Relaxed surfaces of AgCu2Se2 (P-421m)

Miller indices refer to the conventional cell with roughly a = 6.8 Å, c = 4.0 Å. A slab's termination, or an adsorbate's site, needn't be the most stable one. Unless it was free, the lattice is the bulk crystal's, which may come from another functional.

A (001) slab (6 Ag, 12 Cu and 12 Se atoms), relaxed in r2SCAN:
30
Lattice="6.8236 0 0 0 6.8236 0 0 0 24.8151" pbc="T T F"
Se 1.338 2.073 7.105
Se 5.485 4.75 7.105
Cu 5.945 2.534 7.985
Cu 0.878 4.29 7.985
Ag 0 0 8.109
Ag 3.412 3.412 8.109
Cu 2.251 1.161 9.165
Cu 4.573 5.662 9.165
Se 4.715 1.303 9.558
Se 2.109 5.521 9.558
Se 1.406 2.006 11.271
Se 5.418 4.818 11.271
Cu 5.806 2.394 11.436
Cu 1.018 4.43 11.436
Ag 0 0 12.408
Ag 3.412 3.412 12.408
Cu 2.394 1.018 13.379
Cu 4.43 5.806 13.379
Se 4.818 1.406 13.544
Se 2.006 5.418 13.544
Se 1.303 2.109 15.257
Se 5.521 4.715 15.257
Cu 5.662 2.251 15.65
Cu 1.161 4.573 15.65
Ag 0 0 16.706
Ag 3.412 3.412 16.706
Cu 2.534 0.878 16.83
Cu 4.29 5.945 16.83
Se 4.75 1.338 17.71
Se 2.073 5.485 17.71

A (102) slab (12 Ag, 24 Cu and 24 Se atoms), relaxed in r2SCAN:
60
Lattice="6.8236 0 0 0 14.2403 0 0 0 26.1731" pbc="T T F"
Se 4.792 9.922 7.163
Se 2.102 7.373 7.92
Se 5.298 13.897 8.008
Cu 2.674 9.846 8.2
Ag 0.013 8.871 8.345
Cu 4.317 7.977 8.539
Cu 5.603 11.516 8.741
Ag 3.181 12.65 8.723
Se 4.834 3.342 8.952
Cu 0.437 13.396 9.126
Ag 3.412 5.58 9.406
Se 1.212 11.156 9.45
Cu 4.509 1.03 9.829
Cu 2.773 2.998 10.043
Se 1.953 0.688 10.105
Cu 1.155 6.951 10.127
Se 5.556 7.26 10.406
Ag 0.006 2.442 10.492
Cu 5.724 4.857 10.703
Se 1.42 4.628 11.144
Se 4.864 11.083 11.125
Cu 2.472 10.686 11.523
Ag 3.431 13.289 11.725
Se 2.043 8.302 11.93
Cu 4.468 8.796 11.942
Se 5.413 0.767 12.215
Cu 0.978 0.264 12.367
Ag 0.046 10.025 12.592
Se 4.855 4.539 12.945
Cu 5.862 12.636 12.87
Se 1.443 12.238 13.228
Cu 2.451 4.142 13.303
Ag 3.458 6.752 13.581
Cu 4.389 2.274 13.806
Se 2.002 1.77 13.959
Cu 1.056 7.981 14.231
Se 5.454 8.476 14.243
Ag 0.019 3.488 14.448
Cu 5.884 6.091 14.65
Se 1.452 5.695 15.048
Se 4.832 12.15 15.029
Cu 2.312 11.92 15.47
Ag 3.417 0.095 15.682
Se 2.144 9.517 15.767
Cu 4.567 9.827 16.046
Se 5.365 1.849 16.068
Cu 6.185 13.779 16.13
Cu 1.097 1.508 16.344
Se 4.624 5.622 16.723
Ag 0 11.197 16.767
Cu 3.849 3.381 17.047
Se 1.422 13.435 17.221
Cu 2.191 5.262 17.432
Ag 6.592 4.127 17.45
Cu 0.906 8.801 17.634
Ag 3.425 7.906 17.828
Cu 6.085 6.932 17.974
Se 1.886 2.881 18.165
Se 5.514 9.404 18.253
Se 1.38 6.855 19.01

A (100) slab (8 Ag, 16 Cu and 16 Se atoms), relaxed in r2SCAN:
40
Lattice="6.8236 0 0 0 8.1336 0 0 0 28.0472" pbc="T T F"
Se 4.009 1.394 7.865
Se 4.585 5.233 8.219
Ag 6.276 0.548 8.492
Cu 5.476 3.074 8.526
Cu 2.334 5.099 8.676
Cu 1.98 1.196 8.984
Se 0.932 3.271 9.116
Se 1.245 7.073 9.289
Cu 5.767 6.41 9.886
Ag 4.148 0.517 10.435
Ag 3.949 4.219 10.59
Cu 1.008 2.906 11.509
Cu 0.978 6.943 11.68
Se 5.44 2.75 12.146
Se 5.33 6.843 12.169
Se 2.033 0.908 12.43
Se 2.037 4.928 12.496
Cu 4.39 0.84 13.137
Cu 4.383 4.84 13.203
Ag 6.812 4 14.04
Ag 0.012 8.067 14.007
Cu 2.441 0.773 14.844
Cu 2.434 4.906 14.91
Se 4.787 0.862 15.551
Se 4.791 4.975 15.617
Se 1.494 2.777 15.878
Se 1.384 6.817 15.901
Cu 5.846 2.876 16.367
Cu 5.815 6.973 16.539
Ag 2.874 0.153 17.458
Ag 2.676 4.584 17.612
Cu 1.056 2.343 18.161
Se 5.578 3.006 18.758
Se 5.891 7.338 18.931
Cu 4.843 5.262 19.063
Cu 4.489 1.032 19.371
Cu 1.347 7.14 19.521
Ag 0.548 4.615 19.555
Se 2.238 1.166 19.828
Se 2.815 5.461 20.182

A (101) slab (6 Ag, 12 Cu and 12 Se atoms), relaxed in r2SCAN:
30
Lattice="6.8236 0 0 0 7.9436 0 0 0 23.1336" pbc="T T F"
Se 4.781 2.774 7.09
Se 5.392 6.799 7.095
Ag 3.297 5.546 7.874
Cu 2.759 2.665 8.227
Cu 0.597 6.483 8.202
Cu 5.729 4.628 8.315
Cu 4.497 0.675 8.392
Ag 6.803 2.127 8.618
Se 1.972 0.383 8.757
Se 1.344 4.392 9.091
Se 4.897 4.786 10.708
Ag 3.473 7.093 10.662
Se 5.446 0.988 10.798
Cu 1.019 0.539 11.066
Cu 2.514 4.512 11.276
Cu 5.926 6.747 11.857
Cu 4.431 2.777 12.068
Se 2.034 2.327 12.336
Se 1.486 6.473 12.426
Ag 0.061 4.166 12.471
Se 4.756 6.867 14.043
Se 5.384 2.932 14.377
Ag 3.391 1.188 14.515
Cu 1.085 2.64 14.742
Cu 2.317 6.631 14.819
Cu 6.171 0.65 14.907
Cu 4.009 4.776 14.931
Ag 6.709 5.713 15.26
Se 1.369 0.541 16.043
Se 1.98 4.46 16.039
